Relaxed structures from a DFT study of the aqueous oxidation of the Si-H bond of SiF3-H by HO2⁻; 3 further explicit waters, multistep oxidation

They can include metastable forms and fragments. Learned potentials proposed many of the starting structures.

The reactants' complex (3 F, 8 H, 5 O and 1 Si atoms, charge -1, singlet), relaxed in B3LYP-D4 in a continuum of water:
17
pbc="F F F"
F -1.186 0.569 2.007
Si -2.154 0.38 0.76
F -3.637 0.542 1.317
F -1.908 1.612 -0.215
H -1.978 -0.9 0.101
O 0.874 -0.386 -0.409
O 2.183 -0.734 -0.968
O 0.514 -2.284 1.389
O 1.374 2.064 0.44
O -0.569 -0.35 -2.622
H 2.73 -0.864 -0.175
H 0.591 -1.842 2.247
H 0.634 -1.548 0.712
H 2.115 2.37 -0.101
H 1.175 1.134 0.105
H -0.024 -0.346 -1.776
H -0.735 0.584 -2.812

The products' complex (3 F, 8 H, 5 O and 1 Si atoms, charge -1, singlet), relaxed in B3LYP-D4 in a continuum of water:
17
pbc="F F F"
F -0.504 -2.967 -1.544
Si -0.026 -1.982 -0.226
F 0.26 -3.354 0.647
F 0.534 -1.063 1.098
H -1.665 -0.576 0.476
O -1.534 -1.299 -0.181
O -0.135 2.585 0.584
O 1.237 -1.342 -1.14
O 1.696 1.345 -1.024
O -2.057 0.853 1.466
H -0.504 3.306 0.051
H 1.564 0.365 -1.052
H 1.256 -1.668 -2.052
H 2.592 1.468 -0.675
H 0.522 2.136 -0.007
H -1.872 0.694 2.403
H -1.365 1.5 1.175

An intermediate (3 F, 8 H, 5 O and 1 Si atoms, charge -1, singlet), relaxed in B3LYP-D4 in a continuum of water:
17
pbc="F F F"
F 1.046 -2.165 0.089
Si -0.587 -2.063 -0.572
F -1.163 -2.161 0.968
F -2.179 -2.004 -1.18
H -0.315 -3.307 -1.316
O 2.035 0.779 -0.212
O 2.605 -0.106 0.777
O -0.295 -0.525 -1.156
O -1.825 1.548 -0.206
O 0.39 2.326 1.198
H 2.079 -0.929 0.632
H -1.374 0.76 -0.596
H 1.468 1.396 0.342
H -2.53 1.183 0.352
H 0.58 -0.139 -0.936
H -0.469 2.129 0.742
H 0.533 3.277 1.077

An intermediate (3 F, 8 H, 5 O and 1 Si atoms, charge -1, singlet), relaxed in B3LYP-D4 in a continuum of water:
17
pbc="F F F"
F -0.606 3.904 -0.644
Si -0.543 2.225 -0.904
F -1.635 2.345 -2.125
F -1.312 1.954 0.523
H 0.926 2.309 -1.085
O -0.275 0.5 -1.187
O -1.455 -0.346 -1.149
O 1.94 -0.976 -0.703
O -1.418 -1.351 1.36
O 1.197 -2.07 1.674
H -1.441 -0.691 -0.213
H 1.154 -0.403 -0.899
H 2.688 -0.363 -0.64
H -0.481 -1.628 1.535
H -1.606 -0.667 2.021
H 1.544 -1.711 0.816
H 1.323 -3.03 1.618
